Relaxed crystal structures

NiRhSi2 (Pmn21), relaxed in r2SCAN:
{"group": "Pmn2_1", "cell": {"a": 3.269, "b": 5.327, "c": 5.955}, "sites": [["Ni", "2a", 0, 0.7534, 0.195], ["Rh", "2a", 0, 0.2549, 0.3054], ["Si", "2a", 0, 0.9314, 0.5678], ["Si", "2a", 0, 0.4278, 0.9235]]}

LiNi5Si2 (R-3m), relaxed in r2SCAN:
{"group": "R-3m", "cell": {"a": 3.879, "c": 19.094}, "sites": [["Li", "3a", 0, 0, 0], ["Ni", "3b", 0, 0, 0.5], ["Ni", "6c", 0, 0, 0.1224], ["Ni", "6c", 0, 0, 0.3737], ["Si", "6c", 0, 0, 0.2487]]}

Ni6Al3Si (R3m), relaxed in r2SCAN:
{"group": "R3m", "cell": {"a": 3.974, "c": 24.595}, "sites": [["Ni", "3a", 0, 0, 0], ["Ni", "3a", 0, 0, 0.0983], ["Al", "3a", 0, 0, 0.2004], ["Ni", "3a", 0, 0, 0.3005], ["Si", "3a", 0, 0, 0.3961], ["Ni", "3a", 0, 0, 0.4978], ["Al", "3a", 0, 0, 0.6046], ["Ni", "3a", 0, 0, 0.7053], ["Al", "3a", 0, 0, 0.8018], ["Ni", "3a", 0, 0, 0.9006]]}

Li3Ni5Si2 (R-3m), relaxed in r2SCAN:
{"group": "R-3m", "cell": {"a": 3.888, "c": 23.791}, "sites": [["Li", "3a", 0, 0, 0], ["Li", "6c", 0, 0, 0.1998], ["Si", "6c", 0, 0, 0.4012], ["Ni", "3b", 0, 0, 0.5], ["Ni", "6c", 0, 0, 0.097], ["Ni", "6c", 0, 0, 0.301]]}

Li2Ni5Si3 (R-3m), relaxed in r2SCAN:
{"group": "R-3m", "cell": {"a": 3.892, "c": 23.952}, "sites": [["Si", "3a", 0, 0, 0], ["Si", "6c", 0, 0, 0.2041], ["Li", "6c", 0, 0, 0.4001], ["Ni", "3b", 0, 0, 0.5], ["Ni", "6c", 0, 0, 0.104], ["Ni", "6c", 0, 0, 0.3014]]}

Fe3Ni3Si2 (R3m), relaxed in r2SCAN:
{"group": "R3m", "cell": {"a": 3.969, "c": 19.473}, "sites": [["Si", "3a", 0, 0, 0], ["Ni", "3a", 0, 0, 0.1232], ["Fe", "3a", 0, 0, 0.2499], ["Fe", "3a", 0, 0, 0.375], ["Si", "3a", 0, 0, 0.5], ["Ni", "3a", 0, 0, 0.6265], ["Fe", "3a", 0, 0, 0.751], ["Ni", "3a", 0, 0, 0.8766]]}

LiNi2Si (Fm-3m), relaxed in LDA:
{"group": "Fm-3m", "cell": {"a": 5.416}, "sites": [["Si", "4a", 0, 0, 0], ["Li", "4b", 0.5, 0.5, 0.5], ["Ni", "8c", 0.25, 0.25, 0.25]]}

LiNi3Si (R3m), relaxed in LDA:
{"group": "R3m", "cell": {"a": 3.831, "c": 23.495}, "sites": [["Li", "3a", 0, 0, 0], ["Ni", "3a", 0, 0, 0.0969], ["Li", "3a", 0, 0, 0.1981], ["Ni", "3a", 0, 0, 0.3013], ["Si", "3a", 0, 0, 0.403], ["Ni", "3a", 0, 0, 0.5028], ["Si", "3a", 0, 0, 0.6005], ["Ni", "3a", 0, 0, 0.6992], ["Ni", "3a", 0, 0, 0.8006], ["Ni", "3a", 0, 0, 0.9022]]}

LiNi3Si (R3m), relaxed in r2SCAN:
{"group": "R3m", "cell": {"a": 3.88, "c": 23.81}, "sites": [["Li", "3a", 0, 0, 0], ["Ni", "3a", 0, 0, 0.0967], ["Li", "3a", 0, 0, 0.1983], ["Ni", "3a", 0, 0, 0.3013], ["Si", "3a", 0, 0, 0.4032], ["Ni", "3a", 0, 0, 0.5027], ["Si", "3a", 0, 0, 0.6004], ["Ni", "3a", 0, 0, 0.6992], ["Ni", "3a", 0, 0, 0.8002], ["Ni", "3a", 0, 0, 0.9024]]}

LiNi5Si2 (P4/mmm), relaxed in LDA:
{"group": "P4/mmm", "cell": {"a": 3.606, "c": 6.144}, "sites": [["Li", "1a", 0, 0, 0], ["Ni", "1d", 0.5, 0.5, 0.5], ["Si", "1c", 0.5, 0.5, 0], ["Si", "1b", 0, 0, 0.5], ["Ni", "4i", 0, 0.5, 0.2418]]}

Li2Ni7Si3 (I4/mmm), relaxed in LDA:
{"group": "I4/mmm", "cell": {"a": 3.618, "c": 18.297}, "sites": [["Ni", "2a", 0, 0, 0], ["Li", "4e", 0, 0, 0.3316], ["Si", "2b", 0, 0, 0.5], ["Si", "4e", 0, 0, 0.1675], ["Ni", "8g", 0, 0.5, 0.0864], ["Ni", "4d", 0, 0.5, 0.25]]}

Li2Ni7Si3 (I4/mmm), relaxed in r2SCAN:
{"group": "I4/mmm", "cell": {"a": 3.728, "c": 17.87}, "sites": [["Ni", "2a", 0, 0, 0], ["Li", "4e", 0, 0, 0.3318], ["Si", "2b", 0, 0, 0.5], ["Si", "4e", 0, 0, 0.1671], ["Ni", "8g", 0, 0.5, 0.0862], ["Ni", "4d", 0, 0.5, 0.25]]}
